Relaxed surfaces of Cd2SeS (R3m)

Miller indices refer to the conventional cell with roughly a = 4.2 Å, c = 20.8 Å. A slab's termination, or an adsorbate's site, needn't be the most stable one. Unless it was free, the lattice is the bulk crystal's, which may come from another functional.

A (11-20) slab (14 Cd, 7 S and 7 Se atoms), relaxed in r2SCAN:
28
Lattice="7.3509 0 0 2.4503 6.9426 0 0 0 27.1121" pbc="T T F"
Se 4.961 6 6.886
S 7.343 2.55 7.183
Cd 0.297 0.142 7.607
Cd 5.163 3.577 7.761
Cd 6.044 6.877 9.122
Cd 1.167 3.277 9.29
Se 8.51 5.934 9.303
S 3.607 2.478 9.389
S 7.296 2.492 11.442
Se 4.869 5.948 11.361
Cd 9.746 6.886 11.445
Cd 4.852 3.283 11.497
S 3.598 2.469 13.556
Cd 1.158 3.271 13.556
Se 8.512 5.927 13.556
Cd 6.039 6.858 13.556
Cd 4.852 3.283 15.615
S 7.296 2.492 15.67
Cd 9.746 6.886 15.667
Se 4.869 5.948 15.752
S 3.607 2.478 17.723
Cd 1.167 3.277 17.822
Se 8.51 5.934 17.809
Cd 6.044 6.877 17.991
Cd 5.163 3.577 19.351
Cd 0.297 0.142 19.505
S 7.343 2.55 19.929
Se 4.961 6 20.226

A (01-18) slab (14 Cd, 7 S and 7 Se atoms), relaxed in r2SCAN with the first 12 atoms held:
28
Lattice="4.244 0 0 0 12.0109 0 0 0 27.2444" pbc="T T F"
Cd 0 11.943 11.439
Se 2.122 4.466 11.481
S 2.122 10.49 11.508
Cd 0 6.02 11.556
Se 0 1.467 13.606
S 0 7.491 13.632
Cd 2.122 8.943 13.563
Cd 2.122 3.021 13.681
Cd 0 5.944 15.688
Se 2.122 10.478 15.73
Cd 0 0.022 15.805
S 2.122 4.492 15.757
Se 2.122 10.43 7.005
S 2.122 4.337 7.195
Cd 0 11.691 7.703
Cd 0 5.485 7.767
Cd 2.122 2.926 9.282
Cd 2.122 9.128 9.302
S 0 1.488 9.415
Se 0 7.535 9.379
S 0 1.579 17.805
Cd 2.122 3.026 17.897
Se 0 7.471 17.879
Cd 2.122 9.061 18.009
Cd 0 11.693 19.443
Cd 0 5.512 19.576
S 2.122 10.564 20.033
Se 2.122 4.225 20.246

A (01-15) slab (12 Cd, 6 S and 6 Se atoms), relaxed in r2SCAN with the first 10 atoms held:
24
Lattice="4.244 0 0 2.122 9.2587 0 0 0 29.843" pbc="T T F"
S 4.244 8.727 11.629
Cd 2.122 4.387 12.702
Se 4.244 2.857 12.986
Cd 4.244 7.693 13.985
S 2.122 6.295 14.385
Cd 4.244 1.956 15.458
Se 2.122 0.425 15.742
Cd 2.122 5.261 16.741
S 4.244 3.863 17.141
Cd 4.244 8.783 18.214
Se 4.244 7.586 7.194
Cd 2.122 8.939 7.633
S 4.244 1.838 8.894
Cd 2.122 3.127 9.153
Cd 4.244 6.959 9.781
Se 2.122 5.432 10.223
Cd 4.244 0.819 11.398
Se 2.122 7.227 18.512
Cd 4.244 3.011 19.648
S 2.122 1.548 19.714
Cd 2.122 6.25 21.134
Se 4.244 4.748 21.535
Cd 2.122 0.025 21.738
S 2.122 8.357 22.55
